Relaxed structures: Fm-3m ZrC(100) on Pca21 ZrO2(100)

5 cells of ZrC(100) on 2 of ZrO2(100), with [031] along [011]; the film is strained by −3.3% and −3.7% in the plane and +1.4% along its normal. The learned potential PET-MAD placed the film on the substrate, for up to three pairs of terminations. DFT then relaxed up to 6 Å on each side of the interface, with the rest of the substrate held and the rest of the film rigid, and the same atoms of each slab alone.

The interface (25 C, 56 O and 53 Zr atoms), relaxed in r2SCAN+rVV10:
134
Lattice="5.0641 5.0854 0 -5.0641 5.0854 0 0 0 43.2" pbc="T T F"
O 0.026 3.837 6.952
O 0.026 8.922 6.952
O -2.555 6.23 7.134
O 2.509 6.23 7.134
Zr 1.216 2.555 7.901
Zr 1.216 7.64 7.901
Zr -1.234 5.036 8.057
Zr 3.831 5.036 8.057
O -2.325 3.485 8.756
O 2.74 3.485 8.756
O 0.097 1.267 9.013
O 0.097 6.352 9.013
O 0.111 3.8 9.55
O 0.111 8.885 9.55
O -2.299 5.948 9.879
O 2.765 5.948 9.879
Zr -1.213 2.543 10.498
Zr -1.213 7.628 10.498
Zr -3.875 5.065 10.786
Zr 1.19 5.065 10.786
O -2.859 3.311 11.381
O 2.206 3.311 11.381
O -0.178 1.264 11.799
O -0.178 6.349 11.799
O -0.184 3.803 12.121
O -0.184 8.888 12.121
O -2.889 5.795 12.592
O 2.175 5.795 12.592
Zr 1.179 2.551 13.128
Zr 1.179 7.636 13.128
Zr -1.179 5.094 13.452
Zr 3.885 5.094 13.452
O -2.175 3.252 13.988
O 2.889 3.252 13.988
O 0.195 1.272 14.516
O 0.195 6.357 14.516
O 0.195 3.814 14.7
O 0.195 8.9 14.7
O -2.175 5.795 15.228
O 2.889 5.795 15.228
Zr -1.179 2.551 15.764
Zr -1.179 7.636 15.764
Zr -3.885 5.094 16.088
Zr 1.179 5.094 16.088
O -2.889 3.252 16.624
O 2.175 3.252 16.624
O -0.195 1.272 17.152
O -0.195 6.357 17.152
O -0.195 3.814 17.336
O -0.195 8.9 17.336
O -2.889 5.795 17.864
O 2.175 5.795 17.864
Zr 1.179 2.551 18.4
Zr 1.179 7.636 18.4
Zr -1.179 5.094 18.724
Zr 3.885 5.094 18.724
O -2.175 3.252 19.26
O 2.889 3.252 19.26
O 0.194 1.26 19.768
O 0.174 6.344 19.756
O 0.228 3.791 19.909
O 0.224 8.888 19.97
O -2.168 5.808 20.539
O 2.855 5.812 20.495
Zr -1.192 2.548 21.015
Zr -1.086 7.605 21.021
Zr 1.214 4.918 21.277
Zr -3.916 5.086 21.434
O -2.883 3.141 22.027
O 2.427 3.502 22.117
O -0.241 1.231 22.318
O -0.309 3.848 22.447
O 0.268 6.308 22.448
O -0.215 8.761 22.557
O -2.792 5.649 23.102
Zr -1.087 5.218 23.778
Zr 1.244 7.828 23.84
Zr 3.206 3.873 24.114
Zr -0.353 1.842 24.289
O 2.494 5.9 24.272
O -1.825 3.413 24.544
O 1.335 2.912 24.581
O -0.716 7.17 24.562
O 0.038 9.919 24.624
C -0.683 1.796 26.648
Zr 1.329 2.835 26.742
Zr -1.746 3.83 26.741
C 3.302 3.857 26.676
Zr -4.757 4.847 26.709
C 0.255 4.875 26.703
Zr 2.296 5.878 26.668
Zr -0.733 6.875 26.731
C 1.295 7.886 26.68
C -2.725 5.848 26.782
Zr -0.723 1.796 29.103
C 1.297 2.82 29.106
C -1.734 3.822 29.105
Zr 3.33 3.842 29.095
C -4.783 4.847 29.114
Zr 0.286 4.853 29.108
Zr -2.749 5.867 29.112
C 2.315 5.871 29.062
C -0.725 6.895 29.117
Zr 1.298 7.897 29.096
C -0.726 1.799 31.49
Zr 1.299 2.816 31.49
Zr -1.739 3.833 31.49
C 3.325 3.833 31.49
Zr -4.777 4.851 31.49
C 0.287 4.851 31.49
C -2.752 5.868 31.49
Zr 2.312 5.868 31.49
Zr -0.726 6.885 31.49
C 1.299 7.902 31.49
Zr -0.728 1.8 33.838
Zr 3.323 3.834 33.838
Zr 0.285 4.851 33.838
Zr -2.754 5.869 33.838
Zr 1.298 7.903 33.838
C 1.296 2.816 33.886
C -1.742 3.833 33.886
C -4.781 4.85 33.886
C 2.309 5.867 33.886
C -0.73 6.884 33.886
Zr 1.296 2.816 36.175
Zr -1.742 3.833 36.175
Zr -4.781 4.85 36.175
Zr 2.309 5.867 36.175
Zr -0.729 6.884 36.175
C -0.728 1.798 36.261
C 3.323 3.833 36.261
C 0.285 4.85 36.261
C -2.754 5.867 36.261
C 1.298 7.901 36.261

The strained slab of Fm-3m ZrC(100) alone (25 C and 25 Zr atoms), relaxed in r2SCAN+rVV10:
50
Lattice="5.0641 5.0854 0 -5.0641 5.0854 0 0 0 23.04" pbc="T T F"
C -0.731 1.778 6.788
Zr 1.294 2.795 6.813
Zr -1.744 3.812 6.813
C 3.32 3.812 6.788
Zr -4.782 4.829 6.813
C 0.282 4.829 6.788
C -2.757 5.846 6.788
Zr 2.307 5.846 6.813
Zr -0.731 6.863 6.813
C 1.294 7.88 6.788
Zr -0.731 1.778 9.144
C 1.294 2.795 9.119
C -1.744 3.812 9.119
Zr 3.32 3.812 9.144
C -4.782 4.829 9.119
Zr 0.282 4.829 9.144
Zr -2.757 5.846 9.144
C 2.307 5.846 9.119
C -0.731 6.863 9.119
Zr 1.294 7.88 9.144
C -0.731 1.778 11.52
Zr 1.294 2.795 11.52
Zr -1.744 3.812 11.52
C 3.32 3.812 11.52
Zr -4.782 4.829 11.52
C 0.282 4.829 11.52
C -2.757 5.846 11.52
Zr 2.307 5.846 11.52
Zr -0.731 6.863 11.52
C 1.294 7.88 11.52
Zr -0.733 1.779 13.868
C 1.291 2.795 13.916
C -1.747 3.812 13.916
Zr 3.318 3.813 13.868
C -4.786 4.829 13.916
Zr 0.28 4.83 13.868
Zr -2.759 5.847 13.868
C 2.304 5.846 13.916
C -0.735 6.863 13.916
Zr 1.293 7.881 13.868
Zr 1.291 2.794 16.205
Zr -1.747 3.811 16.205
Zr -4.786 4.828 16.205
Zr 2.304 5.846 16.205
Zr -0.734 6.863 16.205
C -0.733 1.777 16.292
C 3.318 3.811 16.292
C 0.28 4.828 16.292
C -2.759 5.845 16.292
C 1.293 7.879 16.292
